Relaxed point defects in Hf4CN3 (R-3m)

Each is one defect in a periodic cell, named by the atoms that it adds and removes. Nearby atoms may have rearranged, and its site needn't be the most stable one. Unless it was free, the lattice is the bulk crystal's, which may come from another functional.

One interstitial He atom (C7HeHf28N21), relaxed in r2SCAN with the lattice free:
57
Lattice="-8.0817 -2.7996 0 6.4653 -5.5991 0 -19.396 3.7328 10.5423" pbc="T T T"
C -3.23 -5.599 0.004
C 0 -5.6 0.002
C 3.234 -5.604 0.007
C -8.086 -2.801 0.007
C -4.852 -2.798 0.004
C -1.615 -2.797 0.007
C 1.615 -2.804 0.004
Hf -1.617 -0.934 1.215
Hf -4.838 -6.528 1.293
Hf -1.624 -6.518 1.306
Hf -6.467 -3.746 1.293
Hf -3.243 -3.727 1.293
Hf 0.016 -3.736 1.306
Hf -4.859 -0.948 1.306
N -8.01 -4.705 2.687
N -4.849 -4.667 2.706
N -1.618 -4.669 2.685
N -12.932 -1.865 2.685
N -6.464 -1.868 2.685
N -3.302 -1.911 2.687
N -9.702 -1.786 2.687
He -9.698 -3.734 3.282
Hf -9.705 -5.711 4.02
Hf -6.466 -5.609 3.98
Hf -7.983 -2.751 4.02
Hf -4.856 -2.796 3.98
Hf -11.407 -2.739 4.02
Hf -9.691 0.003 3.98
Hf -6.466 -0.001 4.017
N -12.906 -3.753 5.293
N -6.474 -3.751 5.295
N -9.698 -3.734 5.345
N -17.791 -0.918 5.295
N -14.544 -0.903 5.293
N -11.295 -0.933 5.295
N -8.111 -0.946 5.293
Hf -14.533 -4.652 6.568
Hf -11.315 -4.664 6.605
Hf -16.158 -1.888 6.568
Hf -12.952 -1.862 6.568
Hf -9.696 -1.869 6.605
Hf -14.55 0.931 6.605
Hf -11.315 0.932 6.571
N -17.782 -2.797 7.868
N -14.547 -2.801 7.874
N -11.315 -2.797 7.862
N -8.079 -2.802 7.862
N -19.399 -0.005 7.868
N -16.167 -0.003 7.862
N -12.927 -0.001 7.868
Hf -16.171 -3.736 9.244
Hf -14.546 -0.927 9.244
Hf -19.391 1.86 9.244
Hf -19.402 -3.737 9.256
Hf -21.013 -0.928 9.256
Hf -17.774 -0.938 9.256
Hf -16.164 1.865 9.269

One interstitial H atom (C8HHf32N24), relaxed in r2SCAN with the lattice free:
65
Lattice="-12.9085 0 0 19.3628 5.5928 0.0041 -38.7255 -9.329 -10.5384" pbc="T T T"
Hf -35.498 -7.454 -9.251
Hf -32.257 -7.454 -9.251
Hf -41.94 -7.444 -9.254
Hf -38.724 -7.444 -9.254
Hf -30.643 -4.655 -9.257
Hf -27.423 -4.655 -9.255
Hf -24.203 -4.655 -9.257
Hf -33.878 -4.652 -9.247
N -35.48 -5.595 -7.857
N -32.275 -5.595 -7.857
N -29.038 -5.59 -7.876
N -25.808 -5.59 -7.876
N -24.193 -2.791 -7.862
N -20.969 -2.791 -7.863
N -17.745 -2.791 -7.862
N -14.515 -2.779 -7.856
Hf -29.033 -3.737 -6.585
Hf -25.813 -3.737 -6.585
Hf -22.586 -3.716 -6.587
Hf -19.352 -3.716 -6.587
Hf -17.747 -0.919 -6.578
Hf -11.282 -0.919 -6.578
Hf -8.061 -0.91 -6.574
Hf -14.515 -0.928 -6.547
N -30.665 -4.652 -5.278
N -24.181 -4.652 -5.278
N -27.423 -4.633 -5.271
N -20.969 -4.506 -5.317
N -19.36 -1.86 -5.283
N -16.249 -1.932 -5.318
N -12.781 -1.932 -5.318
N -9.67 -1.86 -5.283
H -14.515 -0.919 -4.67
Hf -24.18 -2.797 -3.978
Hf -20.969 -2.764 -3.974
Hf -17.758 -2.797 -3.978
Hf -14.515 -2.763 -3.994
Hf -12.92 -0.007 -3.992
Hf -9.673 0.015 -3.991
Hf -6.448 0.015 -3.991
Hf -3.201 -0.007 -3.992
N -11.297 -0.914 -2.703
N -8.061 -0.917 -2.691
N -4.824 -0.914 -2.703
N -6.454 1.885 -2.701
N -3.212 1.866 -2.701
N 0 1.866 -2.701
N 3.241 1.885 -2.701
N -14.515 -0.925 -2.578
Hf -8.061 0.94 -1.306
Hf -4.829 0.942 -1.301
Hf -1.606 0.939 -1.302
Hf 1.617 0.942 -1.301
Hf 0.007 3.742 -1.297
Hf 3.238 3.739 -1.295
Hf 6.458 3.739 -1.295
Hf 9.689 3.742 -1.297
C -9.673 0.015 -0.016
C -6.448 0.015 -0.016
C -3.222 0.011 -0.003
C 0.009 0.011 -0.003
C -1.606 2.813 -0.01
C 1.62 2.806 -0.01
C 4.848 2.809 -0.001
C 8.075 2.806 -0.01

One interstitial F atom (C8FHf32N24), relaxed in r2SCAN with the lattice free:
65
Lattice="-12.953 0 0 19.4295 5.6111 0.0037 -38.8589 -9.3588 -10.5818" pbc="T T T"
Hf -34 -4.673 -9.38
Hf -42.076 -7.47 -9.289
Hf -38.877 -7.47 -9.289
Hf -35.638 -7.473 -9.285
Hf -32.361 -7.473 -9.285
Hf -30.764 -4.683 -9.29
Hf -24.283 -4.683 -9.29
Hf -27.523 -4.647 -9.278
N -35.843 -5.737 -7.961
N -32.156 -5.737 -7.961
N -29.127 -5.592 -7.882
N -25.919 -5.592 -7.882
N -24.274 -2.811 -7.866
N -17.82 -2.811 -7.866
N -14.57 -2.803 -7.88
N -21.047 -2.548 -7.937
F -21.047 -4.686 -7.271
Hf -29.143 -3.734 -6.565
Hf -25.904 -3.734 -6.565
Hf -22.74 -3.682 -6.557
Hf -19.354 -3.682 -6.557
Hf -14.57 -1.048 -6.568
Hf -17.827 -0.913 -6.573
Hf -11.314 -0.913 -6.573
Hf -8.094 -0.908 -6.577
N -30.778 -4.66 -5.283
N -24.269 -4.66 -5.283
N -22.658 -1.876 -5.283
N -19.436 -1.876 -5.283
N -16.169 -1.846 -5.275
N -12.972 -1.846 -5.275
N -8.094 0.947 -5.267
N -1.617 0.957 -5.02
Hf -24.3 -2.799 -3.982
Hf -21.047 -2.77 -3.958
Hf -17.794 -2.799 -3.982
Hf -14.57 -2.804 -3.972
Hf -12.944 0.009 -3.968
Hf -9.716 0.015 -3.983
Hf -6.472 0.015 -3.983
Hf -3.244 0.009 -3.968
N -14.57 -0.928 -2.701
N -11.331 -0.919 -2.68
N -8.094 -0.917 -2.673
N -4.856 -0.919 -2.68
N -6.479 1.88 -2.682
N -3.242 1.886 -2.679
N 0.007 1.886 -2.679
N 3.244 1.88 -2.682
Hf -8.094 0.946 -1.318
Hf -4.861 0.946 -1.298
Hf 1.627 0.946 -1.298
Hf -1.617 0.954 -1.305
Hf 3.233 3.748 -1.307
Hf 6.486 3.748 -1.307
Hf 0.003 3.753 -1.299
Hf 9.715 3.753 -1.299
C -9.712 0.009 -0.004
C -6.476 0.009 -0.004
C -3.232 0.007 -0.005
C -0.003 0.007 -0.005
C -1.617 2.836 -0.008
C 1.609 2.816 -0.01
C 4.859 2.822 0.001
C 8.109 2.816 -0.01

One interstitial O atom (C8Hf32N24O), relaxed in r2SCAN with the lattice free:
65
Lattice="-12.9548 0 0 19.4323 5.6146 0.005 -38.8645 -9.367 -10.5817" pbc="T T T"
C -48.579 -9.358 -10.579
C -40.476 -6.562 -10.559
C -30.773 -6.562 -10.559
C -32.385 -3.755 -10.575
C -25.909 -3.755 -10.575
C -22.67 -3.76 -10.565
Hf -42.102 -7.485 -9.281
Hf -38.853 -7.498 -9.293
Hf -35.624 -7.496 -9.291
Hf -32.396 -7.498 -9.293
Hf -33.989 -4.698 -9.286
Hf -30.752 -4.68 -9.287
Hf -27.542 -4.68 -9.287
Hf -24.305 -4.698 -9.286
N -35.624 -5.604 -7.895
N -32.366 -5.622 -7.898
N -29.147 -5.608 -7.891
N -25.928 -5.622 -7.898
N -27.52 -2.83 -7.905
N -24.277 -2.829 -7.886
N -21.062 -2.829 -7.886
N -17.819 -2.83 -7.905
Hf -22.67 -3.757 -6.677
Hf -29.147 -3.721 -6.599
Hf -25.919 -3.736 -6.615
Hf -19.421 -3.736 -6.615
Hf -17.794 -0.972 -6.599
Hf -14.59 -0.972 -6.599
Hf -11.338 -0.938 -6.607
Hf -8.091 -0.938 -6.607
N -9.715 -1.591 -5.366
N -5.133 0.779 -5.388
N -1.341 0.779 -5.388
N -30.749 -4.687 -5.301
N -27.545 -4.687 -5.301
N -19.46 -1.887 -5.277
N -16.192 -1.858 -5.266
N -12.924 -1.887 -5.277
O -22.67 -3.779 -4.688
Hf -24.29 -2.812 -3.969
Hf -21.049 -2.812 -3.969
Hf -17.81 -2.805 -4.011
Hf -14.574 -2.805 -4.011
Hf -12.929 -0.01 -3.965
Hf -9.715 0.02 -3.953
Hf -6.501 -0.01 -3.965
Hf -3.237 -0.047 -3.965
N -11.333 -0.955 -2.714
N -8.097 -0.955 -2.714
N -17.792 -0.929 -2.704
N -14.592 -0.929 -2.704
N -6.467 1.882 -2.705
N -0.008 1.882 -2.705
N 3.24 1.878 -2.688
N -3.237 1.867 -2.415
Hf -8.098 0.941 -1.286
Hf -4.848 0.935 -1.283
Hf -1.626 0.935 -1.283
Hf 1.623 0.941 -1.286
Hf -0.005 3.737 -1.286
Hf 3.24 3.735 -1.285
Hf 6.485 3.737 -1.286
Hf 9.718 3.736 -1.285
C 1.619 2.806 -0.009
C 4.861 2.806 -0.009

One interstitial B atom (BC8Hf32N24), relaxed in r2SCAN with the lattice free:
65
Lattice="12.9262 0.0467 0.0314 19.369 -5.5488 0.0572 38.7192 -9.2059 -10.505" pbc="T T T"
C 53.233 -11.956 -10.453
C 41.928 -9.191 -10.483
C 45.165 -9.176 -10.482
C 48.386 -9.153 -10.461
C 58.063 -14.738 -10.439
C 56.454 -11.947 -10.426
C 59.689 -11.918 -10.437
Hf 51.604 -12.895 -9.166
Hf 61.304 -12.859 -9.15
Hf 58.068 -12.848 -9.153
Hf 43.541 -10.108 -9.192
Hf 46.773 -10.114 -9.172
Hf 50.011 -10.096 -9.159
Hf 53.24 -10.082 -9.171
Hf 54.829 -12.875 -9.118
N 51.632 -11.023 -7.999
N 45.143 -11.055 -7.762
N 48.356 -11.037 -7.81
N 43.541 -8.277 -7.78
N 33.818 -8.234 -7.785
N 37.085 -8.228 -7.832
N 40.332 -8.227 -7.793
N 54.806 -11.025 -7.713
Hf 38.693 -9.064 -6.567
Hf 30.531 -6.472 -6.589
Hf 41.947 -9.211 -6.509
Hf 45.191 -9.194 -6.509
Hf 27.427 -6.413 -6.523
Hf 37.064 -6.397 -6.477
Hf 48.384 -9.134 -6.439
Hf 33.669 -6.305 -6.436
N 31.931 -5.277 -5.704
N 41.937 -7.353 -5.171
N 35.434 -7.284 -5.225
N 38.739 -7.288 -5.19
N 24.189 -4.569 -5.216
N 27.372 -4.582 -5.218
B 30.697 -4.575 -5.224
N 40.554 -10.025 -5.086
N 32.266 -7.605 -5.118
Hf 33.933 -8.311 -3.884
Hf 37.092 -8.278 -3.864
Hf 40.335 -8.256 -3.871
Hf 22.583 -5.564 -3.883
Hf 25.807 -5.523 -3.893
Hf 29.04 -5.472 -3.898
Hf 43.575 -8.259 -3.849
Hf 32.276 -5.491 -3.724
N 27.412 -6.451 -2.598
N 30.65 -6.459 -2.559
N 24.207 -6.421 -2.599
N 33.896 -6.435 -2.552
N 16.104 -3.685 -2.582
N 19.384 -3.653 -2.586
N 25.819 -3.653 -2.617
N 22.591 -3.648 -2.622
Hf 9.662 -1.819 -1.255
Hf 17.715 -4.6 -1.226
Hf 20.991 -4.581 -1.205
Hf 24.196 -4.585 -1.208
Hf 27.415 -4.575 -1.21
Hf 12.9 -1.837 -1.247
Hf 16.142 -1.808 -1.237
Hf 19.347 -1.799 -1.235
C 11.276 -2.753 0.027

One interstitial Al atom (AlC8Hf32N24), relaxed in r2SCAN with the lattice free:
65
Lattice="-13.0557 0 0 19.5836 5.6573 -0.0013 -39.1671 -9.4265 -10.5772" pbc="T T T"
Hf -32.637 -7.69 -9.394
Hf -34.398 -4.631 -9.407
Hf -30.877 -4.631 -9.407
Hf -39.165 -7.56 -9.349
Hf -42.445 -7.523 -9.32
Hf -35.885 -7.523 -9.32
Hf -27.735 -4.73 -9.323
Hf -24.484 -4.73 -9.323
Al -32.637 -5.65 -8.024
N -35.969 -5.666 -7.914
N -29.305 -5.666 -7.914
N -26.109 -5.662 -7.897
N -27.771 -2.908 -7.898
N -24.448 -2.908 -7.898
N -21.246 -2.763 -7.909
N -17.917 -2.763 -7.909
Hf -29.38 -3.81 -6.639
Hf -26.109 -3.759 -6.636
Hf -22.839 -3.81 -6.639
Hf -19.582 -3.579 -6.591
Hf -14.81 -1.052 -6.573
Hf -11.297 -1.052 -6.573
Hf -17.953 -0.93 -6.601
Hf -8.155 -0.93 -6.601
N -13.054 0.026 -6.234
N -27.725 -4.716 -5.304
N -24.494 -4.716 -5.304
N -22.802 -1.898 -5.282
N -16.361 -1.898 -5.282
N -19.582 -1.826 -5.307
N -30.743 -4.601 -5.194
N -21.476 -4.601 -5.194
N -13.054 -2.151 -5.223
Hf -13.054 0.008 -4.17
Hf -24.475 -2.835 -3.979
Hf -21.179 -2.814 -3.991
Hf -17.985 -2.814 -3.991
Hf -14.688 -2.835 -3.979
Hf -9.774 -0.001 -3.961
Hf -6.526 -0.016 -3.998
Hf -3.278 -0.001 -3.961
N -14.667 -0.936 -2.752
N -11.44 -0.936 -2.752
N -17.943 -0.942 -2.712
N -8.165 -0.942 -2.712
N -6.526 1.897 -2.727
N -3.265 1.881 -2.725
N 0.002 1.854 -2.728
N 3.269 1.881 -2.725
Hf -1.63 0.942 -1.358
Hf 1.634 0.942 -1.358
Hf -8.143 0.944 -1.337
Hf -4.908 0.944 -1.337
Hf 3.252 3.749 -1.335
Hf 9.808 3.749 -1.335
Hf 0.002 3.766 -1.334
Hf 6.53 3.787 -1.306
C -9.747 0.021 -0.073
C -3.304 0.021 -0.073
C 0.002 0.019 -0.073
C 4.882 2.829 -0.077
C 8.177 2.829 -0.077
C 13.058 5.598 -0.066
C -1.623 2.816 -0.033
C 1.627 2.816 -0.033

One interstitial P atom (C8Hf32N24P), relaxed in r2SCAN with the lattice free:
65
Lattice="-13.0332 0 0 19.5497 5.6488 0.0016 -39.0995 -9.4177 -10.5775" pbc="T T T"
Hf -32.573 -7.603 -9.38
Hf -34.264 -4.662 -9.401
Hf -30.882 -4.662 -9.401
Hf -42.344 -7.523 -9.332
Hf -39.09 -7.527 -9.349
Hf -35.836 -7.523 -9.332
Hf -27.683 -4.713 -9.328
Hf -24.43 -4.713 -9.328
P -32.573 -5.635 -7.995
N -35.877 -5.664 -7.913
N -29.269 -5.664 -7.913
N -26.057 -5.641 -7.922
N -27.713 -2.879 -7.904
N -24.4 -2.879 -7.904
N -21.186 -2.778 -7.912
N -17.894 -2.778 -7.912
Hf -29.319 -3.803 -6.634
Hf -26.057 -3.77 -6.636
Hf -22.794 -3.803 -6.634
Hf -19.54 -3.554 -6.605
Hf -14.78 -1.053 -6.586
Hf -11.267 -1.053 -6.586
Hf -17.93 -0.916 -6.594
Hf -8.117 -0.916 -6.594
N -13.024 0.031 -6.265
N -27.678 -4.693 -5.308
N -24.435 -4.693 -5.308
N -22.755 -1.895 -5.294
N -16.325 -1.895 -5.294
N -19.54 -1.828 -5.303
N -30.697 -4.59 -5.21
N -21.417 -4.59 -5.21
N -13.024 -2.136 -5.245
Hf -13.024 0.017 -4.163
Hf -24.429 -2.823 -3.994
Hf -21.14 -2.795 -4.006
Hf -17.94 -2.795 -4.006
Hf -14.651 -2.823 -3.994
Hf -9.751 0 -3.974
Hf -6.507 -0.015 -4.014
Hf -3.263 0 -3.974
N -14.633 -0.924 -2.76
N -11.414 -0.924 -2.76
N -8.143 -0.924 -2.712
N -4.871 -0.924 -2.712
N -6.507 1.892 -2.725
N -3.255 1.883 -2.733
N 0.01 1.858 -2.74
N 3.274 1.883 -2.733
Hf -1.615 0.942 -1.357
Hf 1.635 0.942 -1.357
Hf -8.119 0.95 -1.334
Hf -4.894 0.95 -1.334
Hf 0.01 3.77 -1.338
Hf 3.255 3.753 -1.333
Hf 6.526 3.786 -1.346
Hf 9.797 3.753 -1.333
C -9.739 0.021 -0.069
C -6.507 -0.034 -0.061
C -3.274 0.021 -0.069
C 0.01 0.026 -0.08
C 4.876 2.824 -0.079
C 8.177 2.824 -0.079
C -1.616 2.825 -0.041
C 1.635 2.825 -0.041

One interstitial Cl atom (C8ClHf32N24), relaxed in r2SCAN with the lattice free:
65
Lattice="-13.0043 0 0 19.5065 5.6492 0.0122 -39.013 -9.4383 -10.6522" pbc="T T T"
Hf -32.497 -7.63 -9.451
Hf -34.263 -4.652 -9.536
Hf -30.732 -4.652 -9.536
Hf -42.252 -7.509 -9.38
Hf -39 -7.547 -9.379
Hf -35.748 -7.509 -9.38
Hf -27.612 -4.711 -9.381
Hf -24.378 -4.711 -9.381
N -27.926 -3.004 -8.068
N -24.065 -3.004 -8.068
N -35.711 -5.661 -7.952
N -29.284 -5.661 -7.952
Cl -32.497 -5.245 -7.988
N -21.093 -2.782 -7.954
N -17.893 -2.782 -7.954
N -25.995 -5.626 -7.947
N -12.991 -1.878 -7.376
Hf -29.312 -3.769 -6.676
Hf -22.678 -3.769 -6.676
Hf -25.995 -3.741 -6.663
Hf -14.677 -1.054 -6.589
Hf -11.305 -1.054 -6.589
Hf -17.865 -0.909 -6.648
Hf -8.117 -0.909 -6.648
Hf -19.493 -3.477 -6.422
N -30.877 -4.737 -5.352
N -21.114 -4.737 -5.352
N -27.627 -4.675 -5.338
N -24.364 -4.675 -5.338
N -16.254 -1.868 -5.313
N -9.728 -1.868 -5.313
N -19.493 -1.698 -5.262
N -12.991 -1.837 -5.011
Hf -24.364 -2.806 -4.025
Hf -21.103 -2.775 -4.023
Hf -17.883 -2.775 -4.023
Hf -14.622 -2.806 -4.025
Hf -9.755 0.042 -3.994
Hf -6.489 0.017 -4.015
Hf -3.223 0.042 -3.994
Hf -12.991 0.056 -4.019
N -6.489 1.913 -2.754
N -14.628 -0.913 -2.727
N -11.354 -0.913 -2.727
N -8.11 -0.895 -2.741
N -4.867 -0.895 -2.741
N -3.234 1.919 -2.736
N 0.013 1.919 -2.699
N 3.26 1.919 -2.736
Hf -1.609 0.985 -1.355
Hf 1.635 0.985 -1.355
Hf 3.238 3.777 -1.366
Hf 9.794 3.777 -1.366
Hf -8.122 0.973 -1.343
Hf -4.855 0.973 -1.343
Hf 0.013 3.802 -1.344
Hf 6.516 3.82 -1.329
C -9.711 0.045 -0.098
C -6.489 0.01 -0.05
C -3.267 0.045 -0.098
C 0.013 0.048 -0.052
C -1.603 2.844 -0.036
C 1.63 2.844 -0.036
C 4.893 2.854 -0.037
C 8.138 2.854 -0.037

One interstitial S atom (C8Hf32N24S), relaxed in r2SCAN with the lattice free:
65
Lattice="-13.0176 0 0 19.5264 5.6393 0.0044 -39.0528 -9.4071 -10.6424" pbc="T T T"
C -37.427 -6.579 -10.6
C -34.169 -6.579 -10.6
C -32.505 -3.788 -10.551
C -26.073 -3.788 -10.551
C -22.78 -3.782 -10.56
C -40.67 -6.592 -10.549
C -30.925 -6.592 -10.549
C -29.289 -3.723 -10.536
Hf -42.307 -7.519 -9.297
Hf -39.033 -7.519 -9.279
Hf -35.798 -7.521 -9.292
Hf -32.563 -7.519 -9.279
Hf -34.16 -4.73 -9.285
Hf -30.908 -4.696 -9.27
Hf -27.67 -4.696 -9.27
Hf -24.419 -4.73 -9.285
N -35.798 -5.633 -7.891
N -32.522 -5.647 -7.892
N -29.289 -5.637 -7.875
N -26.056 -5.647 -7.892
N -24.417 -2.829 -7.89
N -21.143 -2.829 -7.89
N -17.899 -2.84 -7.886
N -14.644 -2.84 -7.886
Hf -22.78 -3.758 -6.686
Hf -26.042 -3.765 -6.621
Hf -19.518 -3.765 -6.621
Hf -29.289 -3.736 -6.585
Hf -17.891 -0.971 -6.601
Hf -14.652 -0.971 -6.601
Hf -11.386 -0.94 -6.597
Hf -8.139 -0.94 -6.597
N -9.763 -1.56 -5.352
N -5.205 0.763 -5.376
N -1.303 0.763 -5.376
N -19.519 -1.892 -5.289
N -16.271 -1.9 -5.28
N -13.024 -1.892 -5.289
N -11.365 0.943 -5.279
N -8.16 0.943 -5.279
N -22.78 -3.81 -4.725
Hf -24.43 -2.806 -4.064
Hf -21.131 -2.806 -4.064
Hf -17.9 -2.823 -3.977
Hf -14.643 -2.823 -3.977
Hf -3.254 -0.084 -4.038
Hf -12.983 0.003 -3.919
Hf -9.763 0.015 -3.913
Hf -6.542 0.003 -3.919
N -17.897 -0.946 -2.68
N -14.646 -0.946 -2.68
N -11.386 -0.941 -2.677
N -8.139 -0.941 -2.677
N -6.515 1.885 -2.669
N 0.007 1.885 -2.669
N 3.255 1.895 -2.658
S -3.254 1.878 -2.415
Hf -8.155 0.967 -1.229
Hf 1.648 0.967 -1.229
Hf -0.026 3.728 -1.243
Hf 6.536 3.728 -1.243
Hf 3.255 3.771 -1.24
Hf 9.764 3.904 -1.152
Hf -5.005 0.859 -1.149
Hf -1.503 0.859 -1.149

One interstitial Li atom (C8Hf32LiN24), relaxed in r2SCAN with the lattice free:
65
Lattice="-12.931 0 0 19.3964 5.6033 0.0064 -38.7929 -9.3509 -10.5694" pbc="T T T"
C -40.408 -6.555 -10.563
C -37.17 -6.55 -10.565
C -30.714 -6.55 -10.565
C -29.091 -3.751 -10.562
C -25.862 -3.751 -10.562
Hf -33.942 -4.685 -9.455
Hf -42.019 -7.485 -9.278
Hf -38.796 -7.485 -9.278
Hf -35.573 -7.486 -9.267
Hf -32.311 -7.486 -9.267
Hf -30.706 -4.684 -9.273
Hf -27.477 -4.679 -9.254
Hf -24.247 -4.684 -9.273
N -29.099 -5.62 -7.865
N -25.854 -5.62 -7.865
N -27.477 -2.847 -7.917
N -24.278 -2.802 -7.9
N -17.744 -2.802 -7.9
N -35.51 -5.591 -7.839
N -32.374 -5.591 -7.839
N -21.011 -2.859 -7.833
Li -21.011 -4.677 -7.226
Hf -29.07 -3.752 -6.555
Hf -25.883 -3.752 -6.555
Hf -8.08 -0.964 -6.597
Hf -17.759 -0.932 -6.576
Hf -11.332 -0.932 -6.576
Hf -22.834 -3.616 -6.498
Hf -19.188 -3.616 -6.498
Hf -14.546 -1.183 -6.506
N -21.011 -4.673 -5.324
N -8.08 0.878 -5.254
N -16.178 -1.861 -5.24
N -12.913 -1.861 -5.24
N -19.416 -1.834 -5.246
N -9.675 -1.834 -5.246
N -11.296 0.897 -5.246
N -4.865 0.897 -5.246
Hf -24.269 -2.797 -3.986
Hf -21.011 -2.815 -3.958
Hf -17.754 -2.797 -3.986
Hf -14.546 -2.815 -3.98
Hf -12.938 -0.001 -3.966
Hf -9.712 -0.016 -3.977
Hf -6.448 -0.016 -3.977
Hf -3.222 -0.001 -3.966
N -14.546 -0.939 -2.702
N -11.307 -0.929 -2.683
N -8.08 -0.937 -2.691
N -4.853 -0.929 -2.683
N -6.475 1.85 -2.679
N -3.234 1.873 -2.695
N 0.005 1.873 -2.695
N 3.246 1.85 -2.679
Hf -8.08 0.924 -1.288
Hf -4.842 0.934 -1.292
Hf -1.615 0.935 -1.317
Hf 1.612 0.934 -1.292
Hf -0.003 3.725 -1.285
Hf 3.216 3.729 -1.325
Hf 6.486 3.729 -1.325
Hf 9.705 3.725 -1.285
C -12.915 0.002 -0.018
C -3.245 0.002 -0.018
C 4.851 2.787 -0.025
